Relaxed crystal structures

Th4NiC2N2 (I4/mmm), relaxed in r2SCAN:
{"group": "I4/mmm", "cell": {"a": 3.718, "c": 22.659}, "sites": [["Th", "4e", 0, 0, 0.4216], ["Th", "4e", 0, 0, 0.1925], ["Ni", "2a", 0, 0, 0], ["C", "4e", 0, 0, 0.0854], ["N", "4e", 0, 0, 0.3108]]}

NiTh4N4 (I4/mmm), relaxed in r2SCAN:
{"group": "I4/mmm", "cell": {"a": 3.649, "c": 22.525}, "sites": [["Th", "4e", 0, 0, 0.4217], ["Th", "4e", 0, 0, 0.1937], ["Ni", "2a", 0, 0, 0], ["N", "4e", 0, 0, 0.0847], ["N", "4e", 0, 0, 0.3128]]}

NiTh5N4 (R3m), relaxed in r2SCAN:
{"group": "R3m", "cell": {"a": 3.669, "c": 47.507}, "sites": [["Th", "3a", 0, 0, 0.0389], ["Th", "3a", 0, 0, 0.7689], ["Th", "3a", 0, 0, 0.4977], ["Th", "3a", 0, 0, 0.2278], ["Th", "3a", 0, 0, 0.9576], ["Ni", "3a", 0, 0, 0.665], ["N", "3a", 0, 0, 0.4048], ["N", "3a", 0, 0, 0.1332], ["N", "3a", 0, 0, 0.863], ["N", "3a", 0, 0, 0.5896]]}

NiTh5N4 (Cmcm), relaxed in r2SCAN:
{"group": "Cmcm", "cell": {"a": 3.668, "b": 53.418, "c": 3.674}, "sites": [["Th", "4c", 0, 0.0342, 0.25], ["Th", "4c", 0, 0.4187, 0.25], ["Th", "4c", 0, 0.1293, 0.25], ["Th", "4c", 0, 0.3222, 0.25], ["Th", "4c", 0, 0.2259, 0.25], ["Ni", "4c", 0, 0.4845, 0.25], ["N", "4c", 0, 0.0824, 0.25], ["N", "4c", 0, 0.3709, 0.25], ["N", "4c", 0, 0.1777, 0.25], ["N", "4c", 0, 0.2741, 0.25]]}

NiTh4N3 (Cmcm), relaxed in r2SCAN:
{"group": "Cmcm", "cell": {"a": 3.666, "b": 43.054, "c": 3.683}, "sites": [["Th", "4c", 0, 0.0425, 0.25], ["Th", "4c", 0, 0.3995, 0.25], ["Th", "4c", 0, 0.1603, 0.25], ["Th", "4c", 0, 0.2797, 0.25], ["Ni", "4c", 0, 0.4812, 0.25], ["N", "4c", 0, 0.1022, 0.25], ["N", "4c", 0, 0.3404, 0.25], ["N", "4c", 0, 0.22, 0.25]]}

Ni2Th7N5 (Cmmm), relaxed in r2SCAN:
{"group": "Cmmm", "cell": {"a": 3.685, "b": 37.889, "c": 3.67}, "sites": [["Th", "4j", 0, 0.298, 0.5], ["Th", "4i", 0, 0.1358, 0], ["Th", "4j", 0, 0.4322, 0.5], ["Th", "2a", 0, 0, 0], ["Ni", "4i", 0, 0.2283, 0], ["N", "4j", 0, 0.3661, 0.5], ["N", "4i", 0, 0.0688, 0], ["N", "2c", 0.5, 0, 0.5]]}

NiTh3N2 (Cmcm), relaxed in r2SCAN:
{"group": "Cmcm", "cell": {"a": 3.677, "b": 32.726, "c": 3.687}, "sites": [["Th", "4c", 0, 0.0556, 0.25], ["Th", "4c", 0, 0.3675, 0.25], ["Th", "4c", 0, 0.2106, 0.25], ["Ni", "4c", 0, 0.475, 0.25], ["N", "4c", 0, 0.1341, 0.25], ["N", "4c", 0, 0.2901, 0.25]]}

NiTh4N4 (P4/nmm), relaxed in r2SCAN:
{"group": "P4/nmm", "origin": 2, "cell": {"a": 3.622, "c": 23.001}, "sites": [["Th", "2c", 0.25, 0.25, 0.9045], ["Th", "2c", 0.25, 0.25, 0.2165], ["Th", "2c", 0.25, 0.25, 0.6683], ["Th", "2c", 0.25, 0.25, 0.4425], ["Ni", "2c", 0.25, 0.25, 0.025], ["N", "2c", 0.25, 0.25, 0.1127], ["N", "2c", 0.25, 0.25, 0.7852], ["N", "2c", 0.25, 0.25, 0.3291], ["N", "2c", 0.25, 0.25, 0.5543]]}

NiTh4N4 (P4/nmm), relaxed in r2SCAN:
{"group": "P4/nmm", "origin": 2, "cell": {"a": 3.652, "c": 22.467}, "sites": [["Th", "2c", 0.25, 0.25, 0.9424], ["Th", "2c", 0.25, 0.25, 0.3286], ["Th", "2c", 0.25, 0.25, 0.5568], ["Th", "2c", 0.25, 0.25, 0.7865], ["Ni", "2c", 0.25, 0.25, 0.1347], ["N", "2c", 0.25, 0.25, 0.0487], ["N", "2c", 0.25, 0.25, 0.219], ["N", "2c", 0.25, 0.25, 0.4433], ["N", "2c", 0.25, 0.25, 0.6765]]}
